Relaxed structures from a DFT study of As on Al's site in AlN (P63mc)

They can include metastable forms and reference structures, such as a clean host or a free molecule. Learned potentials proposed many of the starting structures, and made any amorphous part.

A periodic cell (Al79AsN80, charge +2), relaxed in r2SCAN:
160
Lattice="-12.4284 0 0 6.2142 -5.3816 9.9578 -1.5535 13.4541 0" pbc="T T T"
Al -12.383 1.822 0.02
Al -9.313 1.799 0.005
Al -6.224 1.799 0.006
Al -3.155 1.822 0.02
Al -10.868 4.491 0.006
Al -7.768 4.486 0.004
Al -4.669 4.492 0.007
Al -1.555 4.495 0.013
Al -12.43 7.176 0.001
Al -9.322 7.173 -0.001
Al -6.214 7.174 0.001
Al -3.109 7.176 0.003
Al -7.767 9.866 -0.001
Al -4.662 9.856 0.005
Al -1.554 9.856 0.004
Al -3.108 12.504 0.019
Al -12.422 12.554 0.011
Al -9.322 12.558 0
Al -6.223 12.554 0.012
N -10.877 -0.894 1.902
N -7.768 -0.895 1.902
N -4.659 -0.895 1.902
N -1.554 -0.884 1.888
N -9.325 1.792 1.899
N -6.211 1.792 1.9
N -3.097 1.788 1.889
N -0.011 1.788 1.889
N -10.88 4.48 1.902
N -7.767 4.481 1.903
N -4.657 4.48 1.901
N -1.554 4.483 1.902
N -9.323 7.17 1.907
N -6.212 7.175 1.904
N -3.107 7.177 1.901
N -0.003 7.176 1.903
N -10.879 9.869 1.906
N -7.765 9.869 1.906
N -4.659 9.872 1.902
N -1.556 9.872 1.901
Al -10.874 0.897 2.496
Al -7.768 0.9 2.49
Al -4.663 0.897 2.497
Al -1.555 0.898 2.512
Al -9.322 3.587 2.49
Al -6.213 3.587 2.492
Al -3.106 3.591 2.498
Al -0.004 3.59 2.497
Al -10.882 6.274 2.482
Al -7.763 6.274 2.481
Al -4.658 6.276 2.49
Al -1.557 6.279 2.491
Al -9.322 8.969 2.456
Al -6.209 8.967 2.482
Al -3.108 8.968 2.49
Al -0.007 8.968 2.481
Al -10.875 11.666 2.483
Al -7.769 11.666 2.483
Al -4.663 11.662 2.494
Al -1.552 11.662 2.494
N -9.322 -1.794 4.395
N -6.215 -1.794 4.396
N -3.105 -1.79 4.389
N -0.003 -1.791 4.389
N -7.769 0.899 4.39
N -4.659 0.898 4.392
N -1.554 0.898 4.396
N 1.551 0.898 4.39
N -9.323 3.588 4.389
N -6.215 3.589 4.392
N -3.107 3.584 4.391
N -0.001 3.586 4.392
N -7.77 6.281 4.395
N -4.66 6.277 4.391
N -1.555 6.277 4.391
N 1.553 6.28 4.396
N -9.322 8.97 4.376
N -6.216 8.971 4.396
N -3.108 8.971 4.392
N 0 8.971 4.396
Al -9.322 7.176 4.899
Al -7.77 9.866 4.9
Al 1.554 9.867 4.9
Al -7.769 -0.887 4.97
Al -4.656 -0.893 4.974
Al -1.554 -0.895 4.986
Al 1.547 -0.893 4.973
Al -9.323 1.796 4.977
Al -6.214 1.797 4.978
Al -3.108 1.795 4.989
Al -0.001 1.794 4.987
Al -7.769 4.479 4.971
Al -4.66 4.482 4.98
Al -1.556 4.481 4.981
Al 1.553 4.478 4.973
Al -6.207 7.171 4.968
Al -3.108 7.174 4.976
Al -0.009 7.171 4.97
Al -4.657 9.871 4.971
Al -1.559 9.871 4.971
N -6.276 -3.623 6.885
N -3.121 -3.584 6.875
N 0.013 -3.584 6.875
N 3.168 -3.623 6.885
N -7.769 -0.896 6.876
N -4.668 -0.911 6.877
N -1.553 -0.899 6.883
N 1.56 -0.912 6.876
N -6.216 1.794 6.879
N -3.108 1.789 6.885
N 0.003 1.792 6.883
N 3.105 1.795 6.878
N -7.778 4.497 6.876
N -4.661 4.484 6.881
N -1.553 4.482 6.882
N 1.561 4.498 6.877
N -9.322 7.247 6.886
N -6.214 7.176 6.876
N -3.107 7.18 6.878
N -0.001 7.176 6.876
Al -3.105 -1.789 7.475
Al -0.004 -1.79 7.475
Al -6.221 -1.741 7.484
Al 3.112 -1.741 7.484
Al -7.769 0.912 7.47
Al -4.662 0.9 7.471
Al -1.553 0.897 7.475
Al 1.553 0.899 7.471
Al -6.212 3.587 7.468
Al -3.108 3.584 7.474
Al -0.002 3.584 7.47
Al 3.105 3.584 7.472
Al -7.72 6.258 7.482
Al -4.649 6.271 7.468
Al -1.566 6.27 7.469
Al 1.504 6.257 7.483
Al -6.172 8.94 7.482
Al -0.044 8.94 7.483
Al -3.108 8.97 7.465
As 3.106 8.97 7.468
N 4.66 -4.484 9.295
N -4.666 -4.485 9.362
N -1.554 -4.483 9.363
N 1.557 -4.485 9.362
N -6.219 -1.797 9.363
N -3.11 -1.794 9.37
N 0.001 -1.795 9.37
N 3.11 -1.797 9.363
N -4.664 0.895 9.37
N -1.553 0.896 9.374
N 1.555 0.895 9.368
N 4.659 0.895 9.367
N -6.217 3.59 9.368
N -3.108 3.588 9.377
N 0.002 3.59 9.369
N 3.106 3.59 9.369
N -7.77 6.285 9.363
N -4.664 6.282 9.368
N -1.552 6.281 9.368
N 1.554 6.284 9.364
Al -4.663 4.485 9.957

A periodic cell (Al79AsN80), relaxed in r2SCAN:
160
Lattice="-12.4284 0 0 6.2142 -5.3816 9.9578 -1.5535 13.4541 0" pbc="T T T"
Al -6.213 1.791 0.003
Al -3.108 1.775 0.022
Al -4.661 4.48 0.002
Al -3.111 7.181 0.005
Al -7.75 9.878 0.013
Al -1.572 9.878 0.012
Al -12.432 12.557 0.004
Al -9.319 12.557 0.005
Al -4.661 9.839 0.148
N -4.662 11.66 0.222
Al -6.239 12.571 0.152
Al -3.085 12.571 0.151
N -10.862 -0.902 1.903
N -7.781 -0.9 1.904
N -9.321 1.787 1.892
N -6.222 1.812 1.904
N -3.107 1.79 1.921
N 0.008 1.805 1.894
N -10.871 4.482 1.881
N -7.77 4.481 1.881
N -4.661 4.485 1.902
N -1.555 4.477 1.887
N -9.316 7.181 1.882
N -6.223 7.161 1.896
N -3.099 7.161 1.9
N -0.005 7.178 1.886
N -10.875 9.87 1.891
N -7.76 9.871 1.911
N -1.561 9.87 1.91
N -4.767 -0.834 2.036
N -1.448 -0.835 2.035
N -4.66 9.741 2.032
Al -4.661 11.66 2.286
Al -10.873 6.28 2.435
Al -10.876 0.893 2.486
Al -7.766 0.895 2.49
Al -4.679 0.929 2.546
Al -1.536 0.927 2.543
Al -9.315 3.579 2.461
Al -6.22 3.596 2.488
Al -3.109 3.589 2.491
Al 0 3.588 2.465
Al -7.767 6.267 2.465
Al -4.661 6.281 2.489
Al -1.556 6.266 2.469
Al -6.232 8.938 2.54
Al -3.09 8.939 2.541
Al -9.321 8.978 2.469
Al -0.001 8.977 2.47
Al -10.875 11.661 2.494
Al -7.8 11.661 2.545
Al -1.522 11.66 2.544
N -3.107 -1.795 4.34
N 1.554 6.277 4.327
N -9.322 -1.794 4.397
N -6.237 -1.806 4.433
N 0.022 -1.807 4.432
N -7.768 0.897 4.395
N -4.663 0.924 4.434
N -1.551 0.923 4.432
N 1.553 0.897 4.39
N -9.314 3.583 4.361
N -6.218 3.593 4.392
N -3.107 3.597 4.394
N -0.005 3.587 4.365
N -7.765 6.269 4.365
N -4.662 6.281 4.394
N -1.557 6.269 4.368
N -9.328 8.975 4.367
N -6.238 8.954 4.428
N -3.084 8.954 4.429
N 0.006 8.974 4.368
Al -4.646 -0.905 4.941
Al -1.568 -0.906 4.94
Al 1.555 4.483 4.878
Al -9.321 7.175 4.881
Al 0.001 7.174 4.883
Al -4.661 9.88 4.939
Al -7.775 -0.895 4.995
Al 1.559 -0.895 4.994
Al -9.323 1.795 4.97
Al -6.221 1.801 4.993
Al -3.107 1.807 5.002
Al 0.007 1.801 4.986
Al -7.772 4.485 4.968
Al -4.663 4.487 4.979
Al -1.55 4.484 4.969
Al -6.22 7.167 4.985
Al -3.103 7.166 4.986
Al -7.78 9.858 4.996
Al -1.542 9.858 4.997
Al 1.553 9.866 4.971
N 1.554 4.486 6.773
N -9.324 7.173 6.777
N 0.004 7.172 6.779
N -6.227 -3.603 6.893
N -3.106 -3.593 6.865
N 0.013 -3.603 6.894
N 3.106 -3.599 6.879
N -7.777 -0.895 6.892
N -4.661 -0.899 6.867
N -1.551 -0.899 6.865
N 1.56 -0.894 6.891
N -6.224 1.801 6.891
N -3.105 1.803 6.897
N 0.013 1.807 6.885
N 3.101 1.806 6.875
N -7.778 4.49 6.875
N -4.662 4.485 6.882
N -1.543 4.489 6.876
N -6.224 7.166 6.885
N -3.097 7.166 6.886
Al -3.106 -1.796 7.447
Al -6.213 -1.794 7.457
Al -0.001 -1.795 7.46
Al 3.105 -1.799 7.478
Al -7.774 0.9 7.471
Al -4.663 0.894 7.457
Al -1.549 0.893 7.455
Al 1.557 0.897 7.476
Al -6.218 3.593 7.471
Al -3.105 3.594 7.474
Al -0.005 3.588 7.476
Al 3.113 3.588 7.473
Al -7.766 6.272 7.477
Al -4.661 6.277 7.472
Al -1.556 6.272 7.478
As 1.555 6.275 7.503
Al -6.21 8.969 7.462
Al -3.11 8.969 7.464
Al 0.006 8.973 7.484
Al 3.1 8.973 7.482
N -4.661 -4.488 9.364
N -1.552 -4.488 9.366
N 1.557 -4.511 9.377
N 4.654 -4.512 9.374
N -6.218 -1.798 9.359
N -3.106 -1.797 9.355
N 0.004 -1.799 9.361
N 3.104 -1.811 9.375
N -4.663 0.901 9.363
N -1.547 0.899 9.357
N 1.556 0.896 9.372
N 4.652 0.899 9.367
N -6.226 3.6 9.37
N -3.097 3.602 9.371
N 0.021 3.604 9.369
N 3.085 3.603 9.368
N -7.793 6.29 9.37
N -4.661 6.282 9.366
N -1.53 6.291 9.371
Al -4.66 -0.902 9.937
Al -1.551 -0.9 9.94
Al 4.657 -0.902 9.947
Al -6.22 1.799 9.944
Al -3.101 1.799 9.938
Al -6.216 -3.593 9.954
Al -3.107 -3.591 9.95
Al 0.003 1.797 9.957
Al -4.661 4.49 9.953

A periodic cell (Al79AsN80, charge -2), relaxed in r2SCAN:
160
Lattice="-12.4284 0 0 6.2142 -5.3816 9.9578 -1.5535 13.4541 0" pbc="T T T"
Al -10.891 4.457 0.012
Al -9.314 7.139 0.015
Al -12.42 7.179 0.006
Al -4.643 9.896 0.006
Al -6.175 12.567 0.02
Al -12.442 1.726 0.056
Al -3.035 12.607 0.053
As -12.831 12.809 0.231
N -7.779 -0.902 1.908
N -4.666 -0.888 1.919
N -9.355 1.777 1.907
N -6.23 1.784 1.899
N -3.112 1.798 1.906
N -10.884 4.488 1.914
N -7.773 4.473 1.895
N -4.665 4.482 1.886
N -1.565 4.5 1.901
N -9.322 7.162 1.912
N -6.214 7.174 1.891
N -3.108 7.184 1.888
N 0 7.19 1.905
N -10.875 9.873 1.905
N -7.77 9.869 1.904
N -4.664 9.875 1.908
N -1.549 9.902 1.899
N -1.586 -0.898 1.968
N -0.018 1.834 1.972
Al -7.792 0.883 2.495
Al -4.667 0.901 2.495
Al -1.558 0.901 2.529
Al -9.333 3.579 2.488
Al -6.219 3.577 2.472
Al -3.108 3.59 2.485
Al -0.017 3.614 2.52
Al -10.881 6.281 2.496
Al -7.765 6.27 2.479
Al -4.658 6.278 2.47
Al -1.555 6.29 2.482
Al -9.328 8.969 2.478
Al -6.216 8.971 2.478
Al -3.101 8.983 2.473
Al 0.001 8.994 2.496
Al -7.776 11.668 2.488
Al -4.681 11.667 2.515
Al -10.909 0.937 2.63
Al -10.86 11.65 2.57
Al -1.602 11.665 2.628
N 1.547 -0.894 2.688
N -6.203 -1.787 4.388
N -3.134 -1.787 4.409
N -7.777 0.897 4.405
N -4.664 0.901 4.4
N -1.562 0.905 4.431
N -9.32 3.602 4.388
N -6.216 3.576 4.362
N -3.102 3.588 4.38
N -0.016 3.624 4.422
N -7.758 6.272 4.375
N -4.654 6.269 4.361
N -1.55 6.284 4.377
N 1.55 6.28 4.39
N -9.317 8.952 4.373
N -6.212 8.969 4.377
N -3.111 8.961 4.363
N -0.005 8.971 4.401
N -9.223 -1.852 4.49
N -0.106 -1.85 4.52
N 1.545 1.018 4.522
Al 1.555 -0.899 4.767
Al -7.743 -0.902 5.021
Al -4.671 -0.897 4.997
Al -1.592 -0.894 5.035
Al -9.31 1.823 5.029
Al -6.219 1.793 4.984
Al -3.116 1.803 5
Al -0.024 1.834 5.036
Al -7.76 4.478 4.956
Al -4.664 4.473 4.953
Al -1.568 4.505 4.999
Al 1.554 4.493 4.996
Al -9.317 7.172 4.961
Al -6.2 7.171 4.957
Al -3.104 7.179 4.954
Al -0.001 7.176 4.991
Al -1.571 9.837 5.026
Al 1.568 9.841 5.01
Al -7.776 9.869 4.957
Al -4.651 9.869 4.959
N -6.226 -3.589 6.841
N -3.084 -3.581 6.842
N 1.552 -0.895 6.827
N -4.668 4.448 6.818
N -7.76 4.464 6.84
N -9.315 7.181 6.844
N -6.189 7.166 6.842
N -3.08 7.196 6.821
N 0.002 -3.61 6.914
N 3.102 -3.607 6.898
N -7.749 -0.892 6.915
N -4.668 -0.906 6.899
N -1.575 -0.885 6.923
N -6.211 1.788 6.884
N -3.116 1.797 6.895
N -0.022 1.816 6.927
N 3.127 1.807 6.919
N -1.564 4.495 6.898
N 1.562 4.494 6.898
N 0.009 7.167 6.888
Al 0.013 -1.789 7.43
Al 3.091 -1.789 7.43
Al 1.552 0.884 7.43
Al -7.752 6.269 7.396
Al -4.614 6.251 7.449
Al -6.202 8.972 7.39
Al -6.215 -1.819 7.504
Al -3.114 -1.806 7.487
Al -7.758 0.897 7.491
Al -4.663 0.891 7.483
Al -1.566 0.905 7.496
Al -6.204 3.591 7.46
Al -3.123 3.603 7.501
Al -0.002 3.609 7.493
Al 3.12 3.6 7.487
Al -1.567 6.29 7.5
Al 1.576 6.295 7.497
Al -3.113 8.954 7.473
Al 0.002 8.957 7.49
Al 3.109 8.967 7.468
N -4.661 -4.307 9.221
N -4.302 6.067 9.185
N -7.888 6.196 9.23
N -1.556 -4.498 9.373
N 1.552 -4.479 9.386
N 4.622 -4.457 9.351
N -6.233 -1.813 9.4
N -3.105 -1.798 9.386
N 0.002 -1.802 9.356
N 3.098 -1.783 9.355
N -4.663 0.875 9.383
N -1.543 0.88 9.389
N 1.554 0.896 9.354
N 4.667 0.9 9.385
N -3.07 3.511 9.392
N -6.198 3.58 9.363
N 0.016 3.601 9.387
N 3.116 3.589 9.383
N -1.472 6.291 9.391
N 1.59 6.309 9.395
Al -0.009 -3.598 9.95
Al -1.547 -0.912 9.949
Al 1.549 -0.897 9.936
Al 0.007 1.799 9.945
Al 3.106 1.794 9.944
Al -4.62 4.49 9.944
Al 4.686 4.489 9.949
Al -3.098 7.135 9.947
Al -3.106 -3.606 9.954
Al 3.098 -3.572 9.951
Al 4.656 -0.902 9.955
Al -1.557 4.494 9.954
